Relaxed structures from a DFT study of H2 adsorbed on amorphous SiO2 with 4.1 OH per nm²

They can include metastable forms and reference structures, such as a clean host or a free molecule. Learned potentials proposed many of the starting structures, and made any amorphous part.

A slab (H14O60Si29), relaxed in r2SCAN+rVV10 with the first 34 atoms held:
103
Lattice="12.0481 0 0 -0.1842 12.0409 0 0 0 28" pbc="T T F"
H 6.495 8.504 5
H 1.397 2.37 5.221
H 5.891 4.253 5.189
H 11.44 11.547 5.236
O 0.269 11.591 5.618
O 0.771 2.226 5.933
O 8.161 3.645 6.092
H 10.633 4.226 6.212
Si 6.606 3.958 6.436
Si 6.571 8.685 6.449
Si 0.771 0.764 6.654
O 7.192 10.182 6.744
H 2.94 4.14 6.884
Si 9.444 3.98 7.027
O 5.941 2.668 7.147
O 7.549 7.546 7.092
O 5.076 8.57 7.086
O 2.237 0.405 7.21
O 6.488 5.182 7.481
O 9.145 0.083 7.704
O 11.695 0.874 7.784
O 9.067 5.368 7.81
O 3.884 10.753 7.875
O 9.703 2.679 7.951
Si 7.654 6.183 7.968
Si 7.948 10.878 8
Si 3.326 0.06 8.346
Si 10.2 1.178 8.301
Si 4.285 9.267 8.312
O 8.806 9.659 8.647
O 2.967 8.441 8.835
O 6.863 11.426 9.101
O 5.329 9.28 9.562
O 2.308 11.819 9.685
Si 3.017 4.295 8.329
O 3.013 5.891 8.455
O 4.471 1.165 8.66
Si 5.367 2.515 8.669
O 4.387 3.748 8.988
O 1.811 3.594 9.158
O 7.323 6.417 9.536
Si 2.853 7.018 9.569
O 6.53 2.623 9.81
O 10.353 1.095 9.902
Si 9.197 9.472 10.215
O 1.41 6.781 10.276
O 11.731 3.277 10.549
O 10.683 9.994 10.501
O 4.137 7.026 10.573
Si 1.299 3.307 10.67
O 9.002 7.959 10.713
Si 7.107 11.491 10.704
O 9.044 3.181 10.775
Si 10.453 2.363 10.913
Si 4.962 8.398 10.909
O 7.967 0.861 11.033
Si 7.611 2.434 11.009
Si 7.657 7.081 10.966
Si 2.012 0.278 11.143
O 8.18 10.361 11.103
O 1.948 1.912 11.219
O 0.337 11.778 11.375
O 6.408 7.996 11.489
O 1.69 4.567 11.651
Si 1.181 6.118 11.743
O 5.864 11.323 11.725
O 3.967 9.251 11.848
Si 11.428 10.569 11.814
O 7.947 6.052 12.17
O 11.716 6.139 12.347
O 2.767 11.618 12.268
O 10.728 1.829 12.404
O 0.229 9.307 12.364
O 7.133 2.757 12.521
O 1.968 7.167 12.716
O 10.37 11.217 12.884
H 5.21 4.779 13.023
Si 3.373 10.272 12.956
H 4.92 5.412 13.287
Si 1.176 8.448 13.368
Si 5.954 11.277 13.377
Si 10.307 0.697 13.47
H 8.016 10.413 13.475
Si 8.234 6.465 13.73
O 8.749 0.931 13.806
Si 11.196 6.601 13.836
O 9.705 7.182 13.761
O 6.229 0.728 13.949
Si 7.388 1.849 13.875
O 2.284 9.494 13.883
O 7.141 10.265 13.852
O 4.577 10.67 13.937
H 7.038 8.354 14.129
O 7.112 7.415 14.361
O 0.155 7.749 14.424
O 8.335 5.116 14.635
O 11.262 0.952 14.752
O 11.109 5.311 14.833
H 11.839 4.694 14.912
H 9.24 4.93 14.934
H 7.532 3.702 15.065
O 7.32 2.755 15.183
H 11.181 0.383 15.518

A slab (H14O60Si29), relaxed in r2SCAN+rVV10 with the first 34 atoms held:
103
Lattice="12.0481 0 0 -0.1842 12.0409 0 0 0 28" pbc="T T F"
H 6.495 8.504 5
H 1.397 2.37 5.221
H 5.891 4.253 5.189
H 11.44 11.547 5.236
O 0.269 11.591 5.618
O 0.771 2.226 5.933
O 8.161 3.645 6.092
H 10.633 4.226 6.212
Si 6.606 3.958 6.436
Si 6.571 8.685 6.449
Si 0.771 0.764 6.654
O 7.192 10.182 6.744
H 2.94 4.14 6.884
Si 9.444 3.98 7.027
O 5.941 2.668 7.147
O 7.549 7.546 7.092
O 5.076 8.57 7.086
O 2.237 0.405 7.21
O 6.488 5.182 7.481
O 9.145 0.083 7.704
O 11.695 0.874 7.784
O 9.067 5.368 7.81
O 3.884 10.753 7.875
O 9.703 2.679 7.951
Si 7.654 6.183 7.968
Si 7.948 10.878 8
Si 3.326 0.06 8.346
Si 10.2 1.178 8.301
Si 4.285 9.267 8.312
O 8.806 9.659 8.647
O 2.967 8.441 8.835
O 6.863 11.426 9.101
O 5.329 9.28 9.562
O 2.308 11.819 9.685
Si 3.017 4.294 8.329
O 3.014 5.89 8.454
O 4.471 1.164 8.66
Si 5.367 2.514 8.669
O 4.386 3.747 8.988
O 1.809 3.591 9.155
O 7.322 6.419 9.536
Si 2.854 7.018 9.567
O 6.53 2.623 9.809
O 10.353 1.096 9.902
Si 9.196 9.472 10.215
O 1.408 6.782 10.27
O 10.682 9.994 10.499
O 11.731 3.278 10.553
O 4.136 7.025 10.573
Si 1.3 3.307 10.669
O 9 7.959 10.715
Si 7.106 11.49 10.705
O 9.043 3.18 10.778
Si 10.453 2.364 10.914
Si 4.96 8.399 10.91
O 7.967 0.861 11.032
Si 7.609 2.434 11.01
Si 7.655 7.081 10.966
Si 2.011 0.278 11.143
O 8.179 10.361 11.104
O 1.948 1.912 11.219
O 0.334 11.779 11.374
O 6.407 7.997 11.49
O 1.696 4.57 11.644
Si 1.179 6.119 11.736
O 5.863 11.323 11.725
O 3.963 9.253 11.846
Si 11.428 10.568 11.812
O 7.94 6.049 12.17
O 11.713 6.136 12.335
O 2.763 11.617 12.269
O 10.727 1.828 12.406
O 0.227 9.307 12.363
O 7.131 2.755 12.522
O 1.965 7.167 12.71
O 10.368 11.216 12.882
Si 3.368 10.27 12.956
Si 1.172 8.445 13.366
Si 5.95 11.275 13.377
Si 10.299 0.694 13.467
H 8.008 10.401 13.471
Si 8.237 6.457 13.73
O 8.742 0.926 13.803
Si 11.195 6.592 13.828
O 9.705 7.18 13.757
Si 7.383 1.847 13.874
O 2.28 9.492 13.882
O 7.133 10.26 13.853
O 4.572 10.669 13.936
O 6.223 0.726 13.951
H 7.026 8.335 14.134
H 1.356 3.399 14.317
O 7.111 7.398 14.368
O 0.15 7.743 14.418
H 0.835 2.889 14.477
O 8.348 5.105 14.63
O 11.251 0.95 14.753
H 11.808 4.626 14.795
O 11.116 5.295 14.813
H 9.258 4.923 14.919
H 7.545 3.695 15.069
O 7.321 2.75 15.185
H 11.143 0.404 15.534
